Relaxed structures: Ca3Mg2Au2P4

Shear strain was applied to Ca3Mg2Au2P4 between [0001] and [1-100]. The strain is the decrease of the right angle between them, in hundredths of a radian. Indices refer to the conventional cell of the ordered crystal (P-3m1). Only the atoms relaxed in the strained cells.

Ca3Mg2Au2P4 (P-3m1), relaxed in GAM (VASP):
{"group": "P-3m1", "cell": {"a": 4.268, "c": 14.997}, "sites": [["Au", "2d", "1/3", "2/3", 0.8674], ["Ca", "1a", 0, 0, 0], ["Ca", "2c", 0, 0, 0.2682], ["Mg", "2d", "1/3", "2/3", 0.4375], ["P", "2d", "1/3", "2/3", 0.1365], ["P", "2d", "1/3", "2/3", 0.6125]]}

Ca3Mg2Au2P4 (P-3m1), +1.2% shear strain between [0001] and [1-100], relaxed in r2SCAN (VASP):
{"group": "C2/m", "cell": {"a": 7.361, "b": 4.25, "c": 14.911, "beta": 90.69}, "sites": [["Au", "4i", 0.1672, 0.5, 0.8671], ["Ca", "2a", 0, 0, 0], ["Ca", "4i", 0.0009, 0, 0.7336], ["Mg", "4i", 0.1663, 0.5, 0.4371], ["P", "4i", 0.1659, 0.5, 0.1344], ["P", "4i", 0.1678, 0.5, 0.6143]]}

Ca3Mg2Au2P4 (P-3m1), +1.2% shear strain between [0001] and [1-100], relaxed in PBEsol (VASP):
{"group": "C2/m", "cell": {"a": 7.321, "b": 4.227, "c": 14.719, "beta": 90.69}, "sites": [["Au", "4i", 0.1672, 0.5, 0.8668], ["Ca", "2a", 0, 0, 0], ["Ca", "4i", 0.0007, 0, 0.7342], ["Mg", "4i", 0.1664, 0.5, 0.4366], ["P", "4i", 0.166, 0.5, 0.134], ["P", "4i", 0.1677, 0.5, 0.6167]]}

Ca3Mg2Au2P4 (P-3m1), +1.2% shear strain between [0001] and [1-100], relaxed in GAM (VASP):
{"group": "C2/m", "cell": {"a": 7.393, "b": 4.268, "c": 14.997, "beta": 90.69}, "sites": [["Au", "4i", 0.1669, 0.5, 0.8674], ["Ca", "2a", 0, 0, 0], ["Ca", "4i", 0.0007, 0, 0.7317], ["Mg", "4i", 0.1662, 0.5, 0.4375], ["P", "4i", 0.1657, 0.5, 0.1365], ["P", "4i", 0.1679, 0.5, 0.6125]]}

Ca3Mg2Au2P4 (P-3m1), +2.4% shear strain between [0001] and [1-100], relaxed in r2SCAN (VASP):
{"group": "C2/m", "cell": {"a": 7.361, "b": 4.25, "c": 14.911, "beta": 91.38}, "sites": [["Au", "4i", 0.1676, 0.5, 0.8671], ["Ca", "2a", 0, 0, 0], ["Ca", "4i", 0.0018, 0, 0.7336], ["Mg", "4i", 0.1659, 0.5, 0.4372], ["P", "4i", 0.1652, 0.5, 0.1344], ["P", "4i", 0.1689, 0.5, 0.6143]]}

Ca3Mg2Au2P4 (P-3m1), +2.4% shear strain between [0001] and [1-100], relaxed in PBEsol (VASP):
{"group": "C2/m", "cell": {"a": 7.321, "b": 4.227, "c": 14.72, "beta": 91.38}, "sites": [["Au", "4i", 0.1676, 0.5, 0.8668], ["Ca", "2a", 0, 0, 0], ["Ca", "4i", 0.0015, 0, 0.7341], ["Mg", "4i", 0.1662, 0.5, 0.4366], ["P", "4i", 0.1653, 0.5, 0.134], ["P", "4i", 0.1686, 0.5, 0.6167]]}

Ca3Mg2Au2P4 (P-3m1), +2.4% shear strain between [0001] and [1-100], relaxed in GAM (VASP):
{"group": "C2/m", "cell": {"a": 7.393, "b": 4.268, "c": 14.998, "beta": 91.38}, "sites": [["Au", "4i", 0.1673, 0.5, 0.8673], ["Ca", "2a", 0, 0, 0], ["Ca", "4i", 0.0015, 0, 0.7317], ["Mg", "4i", 0.1658, 0.5, 0.4375], ["P", "4i", 0.1649, 0.5, 0.1365], ["P", "4i", 0.1691, 0.5, 0.6125]]}

Ca3Mg2Au2P4 (P-3m1), +3.6% shear strain between [0001] and [1-100], relaxed in r2SCAN (VASP):
{"group": "C2/m", "cell": {"a": 7.362, "b": 4.25, "c": 14.913, "beta": 92.06}, "sites": [["Au", "4i", 0.168, 0.5, 0.867], ["Ca", "2a", 0, 0, 0], ["Ca", "4i", 0.0028, 0, 0.7336], ["Mg", "4i", 0.1656, 0.5, 0.4372], ["P", "4i", 0.1644, 0.5, 0.1345], ["P", "4i", 0.17, 0.5, 0.6142]]}

Ca3Mg2Au2P4 (P-3m1), +3.6% shear strain between [0001] and [1-100], relaxed in PBEsol (VASP):
{"group": "C2/m", "cell": {"a": 7.322, "b": 4.227, "c": 14.721, "beta": 92.06}, "sites": [["Au", "4i", 0.1681, 0.5, 0.8668], ["Ca", "2a", 0, 0, 0], ["Ca", "4i", 0.0024, 0, 0.7341], ["Mg", "4i", 0.166, 0.5, 0.4366], ["P", "4i", 0.1646, 0.5, 0.134], ["P", "4i", 0.1696, 0.5, 0.6166]]}

Ca3Mg2Au2P4 (P-3m1), +3.6% shear strain between [0001] and [1-100], relaxed in GAM (VASP):
{"group": "C2/m", "cell": {"a": 7.394, "b": 4.268, "c": 14.999, "beta": 92.06}, "sites": [["Au", "4i", 0.1679, 0.5, 0.8673], ["Ca", "2a", 0, 0, 0], ["Ca", "4i", 0.0026, 0, 0.7317], ["Mg", "4i", 0.1654, 0.5, 0.4375], ["P", "4i", 0.164, 0.5, 0.1365], ["P", "4i", 0.1704, 0.5, 0.6124]]}
